Relaxed surfaces of HfC5Mo3Sc (P63mc)

Miller indices refer to the conventional cell with roughly a = 3.1 Å, c = 26.6 Å. A slab's termination, or an adsorbate's site, needn't be the most stable one. Unless it was free, the lattice is the bulk crystal's, which may come from another functional.

A (10-10) slab (40 C, 8 Hf, 24 Mo and 8 Sc atoms), relaxed in r2SCAN:
80
Lattice="3.0811 0 0 0 26.6053 0 0 0 28.3416" pbc="T T F"
Mo 0 15.948 7.658
C 1.541 14.602 8.234
C 1.541 17.228 8.249
Hf 0 13.284 9.191
Sc 0 18.607 9.192
Mo 0 23.805 9.715
Mo 0 8.025 9.764
C 1.541 11.919 10.084
Mo 1.541 15.933 10.084
C 1.541 19.999 10.092
C 1.541 6.678 10.214
C 1.541 25.202 10.173
C 1.541 9.368 10.298
C 1.541 22.516 10.298
C 0 14.64 10.935
Mo 0 10.668 11.028
C 0 17.17 10.969
Mo 0 21.157 10.984
Sc 0 5.297 11.096
Hf 0 26.574 11.062
C 1.541 1.358 11.88
C 1.541 3.827 11.946
Hf 1.541 13.307 11.9
Sc 1.541 18.548 11.903
Mo 1.541 7.957 12.089
Mo 1.541 23.932 12.068
Mo 0 2.692 12.799
C 0 11.94 12.79
Mo 0 15.929 12.776
C 0 20.01 12.767
C 0 6.694 12.912
C 0 9.317 12.893
C 0 22.637 12.925
C 0 25.26 12.854
Mo 1.541 10.679 13.669
C 1.541 14.679 13.689
C 1.541 17.167 13.689
Mo 1.541 21.259 13.656
Hf 1.541 0.063 13.755
Sc 1.541 5.289 13.798
Sc 0 18.591 14.544
Hf 0 13.366 14.587
C 0 1.376 14.652
C 0 3.865 14.652
Mo 0 7.956 14.686
Mo 0 23.982 14.672
C 1.541 9.334 15.417
C 1.541 19.996 15.43
C 1.541 22.62 15.449
C 1.541 11.957 15.487
Mo 1.541 15.994 15.542
Mo 1.541 2.626 15.565
C 1.541 6.707 15.574
C 1.541 25.243 15.551
Mo 0 10.63 16.273
Mo 0 21.26 16.253
Hf 0 0.005 16.442
Sc 0 5.245 16.439
C 0 17.129 16.395
C 0 14.661 16.462
Sc 1.541 18.6 17.246
Hf 1.541 13.271 17.28
Mo 1.541 23.97 17.313
C 1.541 1.337 17.406
C 1.541 3.867 17.373
Mo 1.541 7.854 17.358
C 0 9.213 18.044
C 0 22.67 18.043
C 0 19.981 18.128
C 0 6.696 18.25
C 0 11.9 18.169
Mo 0 2.631 18.258
C 0 25.221 18.258
Mo 1.541 10.502 18.627
Mo 1.541 21.328 18.577
Sc 1.541 5.304 19.15
Hf 1.541 26.587 19.151
C 0 1.3 20.107
C 0 3.925 20.092
Mo 1.541 2.646 20.684

A (10-11) slab (40 C, 8 Hf, 24 Mo and 8 Sc atoms), relaxed in r2SCAN with the first 31 atoms held:
80
Lattice="3.0811 0 0 1.5406 26.7388 0 0 0 27.0367" pbc="T T F"
Mo 1.541 1.828 11.572
Hf 3.081 12.519 11.75
Mo 1.541 20.534 11.66
C 1.541 5.902 11.98
C 1.541 8.46 12.237
Hf 1.541 25.844 12.192
Sc 3.081 17.787 12.278
C 1.541 11.029 12.494
Sc 3.081 4.373 12.721
Mo 3.081 23.089 12.81
Mo 1.541 15.065 12.899
C 1.541 0.377 13.214
Mo 3.081 9.675 13.253
C 1.541 19.138 13.308
C 1.541 2.874 13.464
C 1.541 21.696 13.564
C 3.081 13.702 13.656
C 1.541 24.266 13.822
Mo 1.541 6.943 13.872
C 3.081 16.199 13.907
Mo 3.081 1.562 14.227
Mo 3.081 20.268 14.315
Hf 1.541 12.253 14.405
C 3.081 5.636 14.635
Hf 3.081 25.578 14.847
C 3.081 8.194 14.892
Sc 1.541 17.521 14.933
C 3.081 10.763 15.149
Sc 1.541 4.107 15.376
Mo 1.541 22.822 15.465
Mo 3.081 14.798 15.554
C 1.541 21.594 7.599
Mo 1.541 15.624 7.832
Mo 3.081 23.287 7.853
C 1.541 20.293 8
C 3.081 14.213 8.248
C 3.081 16.829 8.507
C 1.541 24.586 8.466
Mo 1.541 7.488 9.003
Hf 1.541 12.811 9.06
Mo 3.081 21.045 9.179
C 3.081 6.091 9.302
Sc 1.541 18.267 9.426
Hf 3.081 25.974 9.481
C 3.081 8.784 9.667
C 3.081 11.342 9.794
Sc 1.541 4.619 10.056
Mo 3.081 15.358 10.235
Mo 1.541 23.355 10.299
C 3.081 0.579 10.453
Mo 1.541 9.986 10.574
C 3.081 19.413 10.634
C 3.081 3.048 10.799
C 1.541 13.965 10.945
C 3.081 21.99 11.021
C 1.541 16.512 11.195
C 3.081 24.578 11.177
Mo 3.081 7.204 11.288
Mo 1.541 9.405 15.842
C 3.081 0.077 15.927
C 3.081 18.787 16.031
C 3.081 2.611 16.15
C 3.081 21.489 16.189
C 1.541 13.404 16.35
C 3.081 24.011 16.509
Mo 3.081 6.592 16.568
C 1.541 15.943 16.605
Mo 1.541 20.124 16.644
Mo 1.541 1.284 16.902
Hf 3.081 11.935 17.059
C 1.541 5.339 17.32
C 1.541 7.832 17.458
Sc 3.081 17.141 17.522
Hf 1.541 25.284 17.531
C 1.541 10.504 17.842
Sc 3.081 3.854 18.065
Mo 3.081 9.068 18.164
C 3.081 26.508 18.61
C 1.541 2.384 18.862
Mo 3.081 1.05 19.316

A (10-12) slab (40 C, 8 Hf, 24 Mo and 8 Sc atoms), relaxed in r2SCAN with the first 37 atoms held:
80
Lattice="3.0811 0 0 0 27.1353 0 0 0 27.3828" pbc="T T F"
Hf 1.541 12.161 11.34
C 0 8.074 11.427
C 1.541 21.642 11.427
Sc 1.541 3.96 11.509
C 0 27.069 11.608
C 0 10.606 11.935
C 1.541 24.173 11.935
Mo 0 20.146 12.034
C 0 2.395 12.102
Sc 1.541 17.352 12.381
Mo 1.541 9.184 12.557
Mo 1.541 1.015 12.732
Mo 0 14.582 12.732
Mo 0 6.404 12.906
Hf 0 25.379 13.084
C 1.541 13.152 13.353
Mo 1.541 22.576 13.429
C 1.541 5.028 13.538
C 0 18.596 13.538
C 1.541 15.613 13.846
C 1.541 7.549 14.043
Hf 0 11.637 13.956
C 0 21.117 14.043
Sc 0 3.435 14.125
C 1.541 26.544 14.225
C 1.541 10.081 14.551
C 0 23.649 14.551
C 1.541 1.87 14.718
Mo 1.541 19.622 14.65
Sc 0 16.828 14.997
Mo 0 8.659 15.173
Mo 0 0.49 15.349
Mo 1.541 14.057 15.349
Mo 1.541 5.879 15.522
Hf 1.541 24.854 15.7
C 0 12.627 15.969
Mo 0 22.052 16.045
Mo 0 15.645 7.744
C 1.541 14.206 8.026
Mo 0 7.417 8.118
C 1.541 5.974 8.277
C 1.541 16.792 8.577
Hf 0 12.712 8.689
Sc 0 4.481 8.858
C 1.541 8.624 8.912
C 1.541 11.178 9.275
C 1.541 2.712 9.503
C 0 24.387 9.505
Sc 0 17.966 9.761
Mo 0 9.748 9.924
Mo 1.541 15.136 10.1
Mo 0 1.641 10.238
Mo 1.541 6.875 10.364
Hf 1.541 25.766 10.366
C 0 13.68 10.674
C 0 5.485 10.909
C 1.541 19.199 10.943
Mo 0 23.131 10.89
C 0 16.177 11.207
C 0 4.513 16.173
C 1.541 17.992 16.154
C 0 14.997 16.467
C 0 6.945 16.597
Hf 1.541 11.081 16.563
C 1.541 20.544 16.621
Sc 1.541 2.891 16.791
C 0 25.969 16.846
C 0 9.597 17.243
Mo 0 19.038 17.213
C 1.541 23.159 17.239
Mo 1.541 8.133 17.414
C 0 1.347 17.467
Sc 1.541 16.252 17.632
Mo 1.541 27.037 17.898
Mo 1.541 21.39 18.43
Hf 0 24.419 18.445
C 0 17.456 18.804
C 0 20.193 19.162
C 1.541 25.769 19.3
Mo 1.541 18.698 19.501

A (10-13) slab (40 C, 8 Hf, 24 Mo and 8 Sc atoms), relaxed in r2SCAN with the first 31 atoms held:
80
Lattice="3.0811 0 0 1.5406 27.7835 0 0 0 25.8746" pbc="T T F"
Sc 1.541 3.269 10.989
C 3.081 13.016 11.135
C 3.081 7.373 11.295
C 3.081 1.655 11.432
Hf 1.541 11.45 11.593
C 1.541 18.418 11.832
Mo 1.541 0.222 11.93
C 3.081 15.419 11.858
C 3.081 9.846 12.039
Hf 1.541 25.214 12.019
Mo 3.081 22.391 12.098
Mo 1.541 8.371 12.524
Mo 3.081 5.571 12.61
C 1.541 20.881 12.573
Mo 3.081 19.335 13.036
C 1.541 4.142 13.109
Sc 1.541 16.52 13.118
Mo 3.081 13.73 13.207
C 1.541 23.353 13.316
C 3.081 26.267 13.264
Sc 3.081 2.501 13.544
C 1.541 12.247 13.69
C 1.541 6.604 13.85
C 1.541 0.887 13.987
Hf 3.081 10.682 14.148
C 1.541 14.65 14.413
C 3.081 17.65 14.387
Mo 1.541 27.237 14.485
C 1.541 9.077 14.594
Hf 3.081 24.445 14.574
Mo 1.541 21.622 14.653
Mo 3.081 7.03 7.938
C 1.541 5.58 7.966
Mo 3.081 15.217 8.346
C 1.541 24.558 8.328
Sc 3.081 4.04 8.401
C 1.541 13.766 8.496
C 1.541 8.152 8.847
C 1.541 2.222 8.876
Hf 3.081 12.24 9.033
C 1.541 16.271 9.269
Hf 3.081 25.831 9.317
C 3.081 19.973 9.438
Mo 3.081 1.085 9.506
C 1.541 10.655 9.453
C 3.081 21.444 9.643
Mo 1.541 23.198 9.572
Mo 3.081 9.179 9.962
Mo 1.541 6.278 10.129
C 3.081 4.843 10.541
Sc 3.081 17.434 10.463
Mo 1.541 20.255 10.624
C 1.541 26.986 10.576
Mo 1.541 14.5 10.664
C 3.081 24.113 10.749
Mo 3.081 7.602 15.013
C 3.081 20.083 15.103
Mo 1.541 4.667 15.195
Sc 3.081 15.754 15.647
Mo 1.541 18.555 15.573
C 3.081 3.296 15.712
C 1.541 25.438 15.818
Mo 1.541 12.931 15.851
C 3.081 22.613 15.946
Sc 1.541 1.652 16.166
C 3.081 5.73 16.29
C 3.081 11.421 16.313
C 3.081 0.078 16.69
Hf 1.541 9.843 16.698
C 1.541 16.805 16.981
Mo 3.081 20.749 16.998
Mo 3.081 26.386 16.971
C 3.081 13.893 17.054
Mo 1.541 6.81 17.22
C 3.081 8.281 17.182
Hf 1.541 23.737 17.273
C 1.541 19.491 17.648
Mo 3.081 17.994 17.851
Sc 1.541 14.927 18.153
C 3.081 24.998 18.25

A (20-21) slab (80 C, 16 Hf, 48 Mo and 16 Sc atoms), relaxed in r2SCAN with the first 85 atoms held:
160
Lattice="3.0811 0 0 1.5406 53.2775 0 0 0 28.9911" pbc="T T F"
C 1.541 46.45 11.702
Hf 1.541 13.056 11.809
C 1.541 49.018 11.831
Sc 3.081 31.675 11.852
C 1.541 51.597 11.961
Sc 1.541 18.344 12.074
Mo 3.081 36.996 12.119
Mo 3.081 2.37 12.164
Mo 1.541 23.665 12.341
C 3.081 41.038 12.322
C 3.081 6.459 12.369
C 3.081 43.545 12.447
C 3.081 9.027 12.498
C 1.541 27.707 12.544
C 3.081 11.605 12.627
C 1.541 30.214 12.669
Mo 3.081 47.628 12.652
Mo 3.081 15.656 12.83
Mo 1.541 34.298 12.874
Hf 3.081 52.959 12.919
C 3.081 19.745 13.035
Hf 1.541 39.628 13.142
Sc 1.541 4.969 13.185
C 3.081 22.312 13.164
C 3.081 24.891 13.293
Sc 1.541 44.916 13.407
Mo 1.541 10.29 13.451
Mo 3.081 28.942 13.496
C 1.541 14.332 13.654
C 3.081 33.03 13.701
Mo 1.541 50.237 13.674
C 1.541 16.839 13.78
C 3.081 35.598 13.83
C 3.081 1.002 13.876
C 3.081 3.508 14.002
Mo 1.541 20.923 13.985
C 3.081 38.177 13.959
Mo 3.081 7.592 14.207
Mo 3.081 42.228 14.162
Hf 1.541 26.253 14.252
C 3.081 46.316 14.367
Hf 3.081 12.923 14.474
Sc 1.541 31.541 14.517
C 3.081 48.884 14.496
C 3.081 51.463 14.626
Sc 3.081 18.21 14.739
Mo 1.541 2.236 14.829
Mo 1.541 36.862 14.784
C 1.541 6.325 15.034
Mo 3.081 23.532 15.006
C 1.541 40.904 14.987
C 1.541 43.411 15.112
C 1.541 8.893 15.162
C 3.081 27.574 15.209
C 1.541 11.472 15.292
C 3.081 30.08 15.334
Mo 1.541 47.495 15.317
Mo 1.541 15.522 15.495
Mo 3.081 34.164 15.539
Hf 1.541 52.825 15.584
C 1.541 19.611 15.7
Sc 3.081 4.835 15.85
C 1.541 22.179 15.829
Hf 3.081 39.495 15.806
C 1.541 24.758 15.958
Mo 3.081 10.157 16.116
Sc 3.081 44.782 16.072
Mo 1.541 28.808 16.161
C 3.081 14.199 16.319
Mo 3.081 50.104 16.339
C 3.081 16.705 16.445
C 1.541 32.897 16.366
C 1.541 0.868 16.541
C 1.541 35.465 16.495
Mo 3.081 20.789 16.65
C 1.541 38.044 16.624
C 1.541 3.375 16.667
Mo 1.541 42.094 16.827
Mo 1.541 7.459 16.872
Hf 3.081 26.119 16.917
C 1.541 46.183 17.032
Hf 1.541 12.789 17.139
Sc 3.081 31.407 17.182
C 1.541 48.751 17.161
C 1.541 51.33 17.291
Mo 3.081 15.934 7.72
C 1.541 14.559 8.224
C 1.541 17.182 8.37
C 3.081 48.448 8.496
Mo 1.541 50.162 8.688
C 3.081 47.166 8.968
Hf 3.081 13.193 9.105
Mo 3.081 42.52 9.104
C 3.081 51.494 9.239
Mo 3.081 7.89 9.314
Sc 3.081 18.511 9.38
C 1.541 41.128 9.589
C 1.541 6.508 9.683
C 1.541 43.756 9.716
C 1.541 9.217 9.912
C 1.541 11.774 9.915
Mo 3.081 23.686 10.046
Mo 1.541 15.792 10.142
Mo 1.541 47.976 10.084
Hf 1.541 52.928 10.202
C 1.541 19.866 10.338
Sc 3.081 5.08 10.51
C 1.541 22.341 10.535
Hf 3.081 39.772 10.469
C 1.541 25.072 10.566
Mo 3.081 34.464 10.599
Sc 3.081 45.237 10.554
Mo 3.081 10.461 10.763
C 3.081 14.45 10.926
C 1.541 33.098 10.973
C 1.541 1.05 11.106
C 3.081 16.987 11.085
Mo 3.081 50.358 11.124
C 1.541 35.794 11.223
C 1.541 3.543 11.331
Mo 3.081 20.995 11.261
C 1.541 38.339 11.268
Mo 1.541 42.368 11.517
Mo 1.541 7.721 11.61
Hf 3.081 26.354 11.588
Sc 1.541 18.07 17.414
Mo 3.081 36.724 17.384
Mo 3.081 2.101 17.489
C 3.081 6.213 17.692
Mo 1.541 23.435 17.705
C 3.081 40.746 17.691
Mo 3.081 47.472 17.711
C 3.081 8.684 17.779
C 3.081 43.313 17.817
C 1.541 27.419 17.935
C 3.081 11.406 18.029
C 1.541 29.959 18.03
Mo 1.541 33.954 18.245
Hf 3.081 52.684 18.248
Mo 1.541 9.982 18.402
C 3.081 19.41 18.422
Sc 1.541 4.756 18.515
C 3.081 22.127 18.452
Hf 1.541 39.314 18.473
C 3.081 24.66 18.675
Sc 1.541 44.58 18.652
Mo 1.541 20.74 18.924
Mo 3.081 28.676 18.85
C 3.081 32.744 19.061
C 3.081 35.233 19.077
C 3.081 0.677 19.268
C 3.081 37.924 19.328
C 3.081 3.314 19.383
Hf 1.541 25.987 19.621
Mo 1.541 36.504 19.717
Mo 1.541 2 19.902
Sc 1.541 31.302 19.881
C 3.081 27.258 20.636
C 3.081 29.88 20.752
Mo 1.541 28.574 21.276

A (20-23) slab (80 C, 16 Hf, 48 Mo and 16 Sc atoms), relaxed in r2SCAN with the first 87 atoms held:
160
Lattice="3.0811 0 0 1.5406 53.8094 0 0 0 29.1021" pbc="T T F"
C 3.081 8.408 11.79
Mo 3.081 20.495 11.809
Mo 1.541 50.093 11.765
Mo 3.081 33.915 12.029
Sc 1.541 4.302 12.072
Mo 1.541 28.523 12.118
C 1.541 40.676 12.147
C 3.081 46.123 12.067
C 3.081 10.961 12.174
Sc 1.541 17.722 12.291
C 3.081 0.286 12.367
C 3.081 48.666 12.449
C 1.541 43.158 12.52
Hf 3.081 25.773 12.603
C 3.081 2.768 12.74
C 1.541 32.572 12.727
Mo 3.081 14.972 12.777
Hf 3.081 39.192 12.823
C 3.081 51.219 12.834
Mo 1.541 9.571 12.864
Mo 1.541 22.99 13.084
C 1.541 35.114 13.109
Mo 1.541 47.202 13.129
Mo 3.081 6.812 13.349
Mo 1.541 1.42 13.437
C 3.081 19.02 13.386
Sc 3.081 31.009 13.391
C 1.541 13.573 13.466
C 1.541 37.668 13.493
Sc 3.081 44.428 13.611
C 1.541 26.992 13.686
C 1.541 16.055 13.84
C 3.081 21.563 13.769
Hf 1.541 52.479 13.923
C 1.541 5.468 14.046
Hf 3.081 12.089 14.142
C 1.541 29.474 14.06
Mo 1.541 41.678 14.097
C 3.081 24.116 14.153
Mo 3.081 36.277 14.184
C 1.541 8.011 14.428
Mo 1.541 20.099 14.448
Mo 3.081 49.697 14.403
Sc 3.081 3.905 14.71
Mo 1.541 33.518 14.668
C 1.541 45.726 14.706
C 1.541 10.564 14.813
Mo 3.081 28.127 14.756
C 3.081 40.279 14.786
Sc 3.081 17.325 14.93
C 3.081 53.699 15.006
C 1.541 48.269 15.088
Hf 1.541 25.376 15.242
C 3.081 42.761 15.159
C 1.541 2.371 15.379
Mo 1.541 14.575 15.416
C 3.081 32.175 15.365
Mo 3.081 9.174 15.503
Hf 1.541 38.795 15.462
C 1.541 50.822 15.472
Mo 3.081 22.593 15.723
C 3.081 34.717 15.748
Mo 3.081 46.805 15.767
Mo 1.541 6.415 15.987
C 1.541 18.623 16.025
Sc 1.541 30.612 16.03
Mo 3.081 1.023 16.076
C 3.081 13.176 16.105
C 3.081 37.271 16.132
Sc 1.541 44.031 16.249
C 3.081 26.595 16.325
C 1.541 21.166 16.407
C 3.081 15.658 16.478
Hf 3.081 52.082 16.561
C 3.081 5.072 16.685
C 3.081 29.077 16.698
Mo 3.081 41.281 16.735
Hf 1.541 11.692 16.781
C 1.541 23.719 16.792
Mo 1.541 35.88 16.822
Mo 1.541 49.3 17.042
C 3.081 7.614 17.067
Mo 3.081 19.702 17.087
Sc 1.541 3.508 17.349
Mo 3.081 33.121 17.306
C 3.081 45.329 17.344
Mo 1.541 27.73 17.395
Mo 3.081 15.779 7.737
C 1.541 14.354 8.089
Mo 3.081 7.587 8.517
C 1.541 16.956 8.512
C 1.541 6.154 8.745
Hf 3.081 12.898 8.826
Mo 1.541 42.474 9.068
C 1.541 8.832 9.25
Sc 3.081 4.692 9.398
C 3.081 41.054 9.428
C 1.541 11.395 9.488
Sc 3.081 18.191 9.654
Mo 1.541 34.302 9.787
C 3.081 43.648 9.841
C 3.081 32.865 10.031
C 1.541 2.958 10.128
Mo 1.541 15.384 10.12
Mo 3.081 10.002 10.207
Hf 1.541 39.613 10.173
C 1.541 51.321 10.361
C 3.081 35.563 10.521
Sc 1.541 31.407 10.722
Mo 1.541 7.158 10.787
C 3.081 13.963 10.763
C 1.541 19.445 10.757
Mo 3.081 23.265 10.806
C 3.081 38.109 10.814
Mo 3.081 1.924 10.914
Sc 1.541 44.882 10.972
C 3.081 16.478 11.176
C 1.541 21.874 11.163
Hf 3.081 52.732 11.186
C 3.081 5.796 11.398
C 3.081 29.607 11.389
Hf 1.541 12.481 11.498
C 1.541 24.558 11.5
Mo 1.541 36.713 11.515
Mo 3.081 42.08 11.46
C 3.081 10.248 17.53
C 1.541 39.851 17.484
Sc 1.541 16.925 17.58
C 3.081 47.85 17.699
C 1.541 53.258 17.65
Mo 1.541 8.811 17.811
C 1.541 42.287 17.793
Hf 3.081 24.954 17.87
C 1.541 31.783 18.019
C 3.081 1.988 18.127
Hf 3.081 38.353 18.107
C 3.081 50.476 18.185
C 1.541 34.229 18.327
Mo 1.541 22.26 18.436
Mo 1.541 46.39 18.364
Mo 1.541 0.575 18.643
C 3.081 18.168 18.717
Sc 3.081 30.205 18.718
C 1.541 36.897 18.848
Sc 3.081 43.616 18.897
C 3.081 20.877 19.019
C 1.541 26.157 18.951
Mo 3.081 35.448 19.091
Mo 1.541 19.443 19.346
Hf 1.541 51.797 19.327
C 3.081 23.398 19.549
C 1.541 28.702 19.476
Mo 3.081 48.78 19.468
Mo 3.081 27.281 19.958
C 1.541 44.863 20.016
C 3.081 53.187 20.109
C 1.541 47.617 20.258
Hf 1.541 24.707 20.583
Mo 3.081 46.135 20.661
C 3.081 26.104 21.429
